Relaxed structures: P4/nmm SrHBr(001) on P3121 Se(10-10)

5 cells of SrHBr(001) on 4 of Se(10-10), with [100] along [1-210]; the film is strained by +2.3% and −4.5% in the plane and +1.6% along its normal. The learned potential PET-MAD placed the film on the substrate, for up to three pairs of terminations. DFT then relaxed up to 6 Å on each side of the interface, with the rest of the substrate held and the rest of the film rigid, and the same atoms of each slab alone.

The interface (30 Br, 30 H, 72 Se and 30 Sr atoms), relaxed in r2SCAN+rVV10:
162
Lattice="4.312 0 0 0 20.1249 0 0 0 57.6" pbc="T T F"
Se 2.602 4.926 7.181
Se 2.602 9.957 7.181
Se 2.602 14.988 7.181
Se 2.602 20.019 7.181
Se 1.185 1.598 7.96
Se 1.185 6.629 7.96
Se 1.185 11.66 7.96
Se 1.185 16.691 7.96
Se 2.619 3.26 8.876
Se 2.619 8.291 8.876
Se 2.619 13.322 8.876
Se 2.619 18.353 8.876
Se 0.456 5.018 11.06
Se 0.456 10.05 11.06
Se 0.456 15.081 11.06
Se 0.456 20.112 11.06
Se 3.33 1.677 11.905
Se 3.33 6.708 11.905
Se 3.33 11.739 11.905
Se 3.33 16.771 11.905
Se 0.491 3.354 12.756
Se 0.491 8.385 12.756
Se 0.491 13.417 12.756
Se 0.491 18.448 12.756
Se 2.647 0 14.789
Se 2.647 5.031 14.789
Se 2.647 10.062 14.789
Se 2.647 15.094 14.789
Se 1.174 1.677 15.639
Se 1.174 6.708 15.639
Se 1.174 11.739 15.639
Se 1.174 16.771 15.639
Se 2.647 3.354 16.49
Se 2.647 8.385 16.49
Se 2.647 13.417 16.49
Se 2.647 18.448 16.49
Se 0.491 0 18.523
Se 0.491 5.031 18.523
Se 0.491 10.062 18.523
Se 0.491 15.094 18.523
Se 3.33 1.677 19.374
Se 3.33 6.708 19.374
Se 3.33 11.739 19.374
Se 3.33 16.771 19.374
Se 0.491 3.354 20.225
Se 0.491 8.385 20.225
Se 0.491 13.417 20.225
Se 0.491 18.448 20.225
Se 2.647 0 22.257
Se 2.647 5.031 22.257
Se 2.647 10.062 22.257
Se 2.647 15.094 22.257
Se 1.185 1.681 23.122
Se 1.179 6.704 23.132
Se 1.179 11.746 23.097
Se 1.18 16.781 23.09
Se 2.668 3.357 23.956
Se 2.654 8.386 23.963
Se 2.652 13.417 23.957
Se 2.66 18.447 23.95
Se 0.528 10.111 25.931
Se 0.52 15.156 25.911
Se 0.521 0.012 25.977
Se 0.536 5.023 26.048
Se 3.362 1.669 26.832
Se 3.385 16.799 26.846
Se 3.385 6.723 26.883
Se 3.394 11.782 26.863
Se 0.53 8.438 27.616
Se 0.533 13.494 27.613
Se 0.496 3.325 27.713
Se 0.519 18.479 27.686
Br 2.15 0.834 30.411
Br 2.196 4.911 30.478
Br 2.176 16.87 30.485
Br 2.247 8.894 30.601
Br 2.232 12.845 30.588
Sr 0.029 2.852 31.686
Sr 0.022 18.935 31.671
Sr 0.059 6.865 31.787
Sr 0.072 10.874 31.838
Sr 0.048 14.892 31.759
H 0.027 0.825 33.073
H 2.194 2.835 33.073
H 0.045 4.831 33.119
H 2.212 6.849 33.142
H 2.205 14.911 33.122
H 0.036 16.935 33.098
H 2.19 18.941 33.064
H 0.066 8.857 33.175
H 2.22 10.881 33.176
H 0.06 12.906 33.162
Sr 2.195 0.821 34.455
Sr 2.204 4.832 34.489
Sr 2.213 8.862 34.522
Sr 2.211 12.905 34.514
Sr 2.2 16.934 34.469
Br 0.049 2.833 35.669
Br 0.049 6.858 35.669
Br 0.049 10.883 35.669
Br 0.049 14.908 35.669
Br 0.049 18.933 35.669
Br 2.205 0.821 37.886
Br 2.205 4.846 37.886
Br 2.205 8.871 37.886
Br 2.205 12.896 37.886
Br 2.205 16.921 37.886
Sr 0.049 2.833 39.072
Sr 0.049 6.858 39.072
Sr 0.049 10.883 39.072
Sr 0.049 14.908 39.072
Sr 0.049 18.933 39.072
H 0.05 0.821 40.46
H 2.205 2.833 40.454
H 0.05 4.846 40.46
H 2.205 6.858 40.454
H 0.05 8.871 40.46
H 2.205 10.883 40.454
H 0.05 12.896 40.46
H 2.205 14.908 40.454
H 0.05 16.921 40.46
H 2.205 18.933 40.454
Sr 2.205 0.821 41.841
Sr 2.205 4.846 41.841
Sr 2.205 8.871 41.841
Sr 2.205 12.896 41.841
Sr 2.205 16.921 41.841
Br 0.049 2.833 43.027
Br 0.049 6.858 43.027
Br 0.049 10.883 43.027
Br 0.049 14.908 43.027
Br 0.049 18.933 43.027
Br 2.205 0.821 45.244
Br 2.205 4.846 45.244
Br 2.205 8.871 45.244
Br 2.205 12.896 45.244
Br 2.205 16.921 45.244
Sr 0.043 2.836 46.44
Sr 0.043 6.861 46.44
Sr 0.043 10.886 46.44
Sr 0.043 14.911 46.44
Sr 0.043 18.936 46.44
H 0.047 0.822 47.82
H 2.209 2.837 47.807
H 0.047 4.847 47.82
H 2.209 6.862 47.807
H 0.047 8.872 47.82
H 2.209 10.887 47.807
H 0.047 12.897 47.82
H 2.209 14.912 47.807
H 0.047 16.922 47.82
H 2.209 18.937 47.807
Sr 2.21 0.825 49.175
Sr 2.21 4.85 49.175
Sr 2.21 8.875 49.175
Sr 2.21 12.899 49.175
Sr 2.21 16.924 49.175
Br 0.053 2.839 50.472
Br 0.053 6.864 50.472
Br 0.053 10.889 50.472
Br 0.053 14.914 50.472
Br 0.053 18.939 50.472

The strained slab of P4/nmm SrHBr(001) alone (30 Br, 30 H and 30 Sr atoms), relaxed in r2SCAN+rVV10:
90
Lattice="4.312 0 0 0 20.1249 0 0 0 33.6" pbc="T T F"
Br 2.232 0.82 6.814
Br 2.234 4.846 6.814
Br 2.233 8.87 6.815
Br 2.232 12.895 6.812
Br 2.232 16.92 6.813
Sr 0.077 2.833 8.085
Sr 0.077 6.857 8.087
Sr 0.077 10.882 8.085
Sr 0.077 14.907 8.084
Sr 0.077 18.932 8.085
H 2.232 14.906 9.45
H 0.076 0.82 9.46
H 2.232 2.832 9.451
H 0.077 4.844 9.461
H 2.232 6.857 9.452
H 0.077 8.87 9.461
H 2.232 10.882 9.45
H 0.076 12.895 9.46
H 0.076 16.919 9.46
H 2.232 18.932 9.45
Sr 2.233 0.819 10.831
Sr 2.232 4.844 10.832
Sr 2.232 8.87 10.831
Sr 2.233 12.894 10.832
Sr 2.232 16.919 10.831
Br 0.076 2.83 12.014
Br 0.076 6.855 12.014
Br 0.076 10.88 12.014
Br 0.076 14.905 12.014
Br 0.076 18.93 12.014
Br 2.232 0.818 14.231
Br 2.232 4.843 14.231
Br 2.232 8.867 14.231
Br 2.232 12.892 14.231
Br 2.232 16.917 14.231
Sr 0.076 2.83 15.417
Sr 0.076 6.855 15.417
Sr 0.076 10.88 15.417
Sr 0.076 14.905 15.417
Sr 0.076 18.93 15.417
H 0.076 0.818 16.804
H 2.232 2.83 16.799
H 0.076 4.843 16.804
H 2.232 6.855 16.799
H 0.076 8.868 16.804
H 2.232 10.88 16.799
H 0.076 12.893 16.804
H 2.232 14.905 16.799
H 0.076 16.918 16.804
H 2.232 18.93 16.799
Sr 2.232 0.818 18.186
Sr 2.232 4.843 18.186
Sr 2.232 8.867 18.186
Sr 2.232 12.893 18.186
Sr 2.232 16.917 18.186
Br 0.076 2.83 19.372
Br 0.076 6.855 19.372
Br 0.076 10.88 19.372
Br 0.076 14.905 19.372
Br 0.076 18.93 19.372
Br 2.232 0.818 21.589
Br 2.232 4.843 21.589
Br 2.232 8.867 21.589
Br 2.232 12.892 21.589
Br 2.232 16.917 21.589
Sr 0.07 2.833 22.784
Sr 0.07 6.858 22.784
Sr 0.07 10.883 22.784
Sr 0.07 14.908 22.784
Sr 0.07 18.933 22.784
H 0.074 0.819 24.164
H 2.236 2.834 24.152
H 0.074 4.844 24.164
H 2.236 6.859 24.152
H 0.074 8.869 24.164
H 2.236 10.884 24.152
H 0.074 12.894 24.164
H 2.236 14.909 24.152
H 0.074 16.919 24.164
H 2.236 18.934 24.152
Sr 2.237 0.821 25.52
Sr 2.237 4.846 25.52
Sr 2.237 8.871 25.52
Sr 2.237 12.896 25.52
Sr 2.237 16.921 25.52
Br 0.08 2.835 26.817
Br 0.08 6.86 26.817
Br 0.08 10.885 26.817
Br 0.08 14.91 26.817
Br 0.08 18.935 26.817
